Relaxed point defects in CuAlSe2 (I-42d)

Each is one defect in a periodic cell, named by the atoms that it adds and removes. Nearby atoms may have rearranged, and its site needn't be the most stable one. Unless it was free, the lattice is the bulk crystal's, which may come from another functional.

One Cu vacancy (Al16Cu15Se32), relaxed in r2SCAN:
63
Lattice="-11.1895 0 0 0 -11.1895 0 16.7842 16.7842 11.0495" pbc="T T T"
Al -8.418 -8.417 0.038
Cu -5.595 -5.595 0
Cu 0 -5.595 0.002
Al -2.772 -2.773 0.038
Se -1.383 -1.34 1.319
Se 1.383 1.34 1.319
Se -7.005 -6.989 1.381
Se -1.411 -7.005 1.382
Se -4.184 -4.201 1.381
Se 1.411 -4.185 1.382
Se -7.007 -1.404 1.379
Se -4.182 1.404 1.379
Cu -0.039 -2.755 2.722
Al -2.781 -0.04 2.724
Al 2.781 0.04 2.724
Cu 0.039 2.755 2.722
Al -2.793 -5.597 2.758
Al 2.793 -5.592 2.758
Cu -5.598 -2.799 2.76
Cu -5.591 2.799 2.76
Se -1.393 -4.202 4.137
Se -4.198 -1.389 4.143
Se 1.404 -1.381 4.126
Se -1.404 1.381 4.126
Se 4.198 1.389 4.143
Se 1.393 4.202 4.137
Se 4.195 -4.211 4.15
Se -4.195 4.211 4.15
Cu 2.789 -2.789 5.522
Al 0 0 5.506
Al 5.595 0 5.525
Cu -2.789 2.789 5.522
Cu 2.805 2.806 5.527
Al 0 5.595 5.525
Al 5.595 5.595 5.544
Cu 8.384 8.384 5.527
Se 1.384 1.4 6.899
Se 6.984 1.396 6.907
Se 4.214 4.19 6.923
Se 9.796 4.202 6.912
Se 1.393 6.987 6.912
Se 6.976 6.999 6.923
Se 4.206 9.793 6.907
Se 9.806 9.789 6.899
Al 5.634 2.813 8.325
Al 11.192 2.802 8.291
Cu 2.84 5.634 8.327
Cu 8.35 5.555 8.327
Al 5.555 8.376 8.325
Al 11.187 8.387 8.291
Cu 2.796 11.193 8.29
Cu 8.394 11.186 8.29
Se 6.935 4.212 9.731
Se 12.599 4.184 9.667
Se 4.255 6.978 9.731
Se 9.78 7.005 9.667
Se 6.999 9.777 9.67
Se 12.583 9.779 9.669
Se 4.19 12.602 9.67
Se 9.795 12.6 9.669
Cu 11.189 5.595 11.047
Al 14.012 8.366 11.011
Al 8.367 14.013 11.011
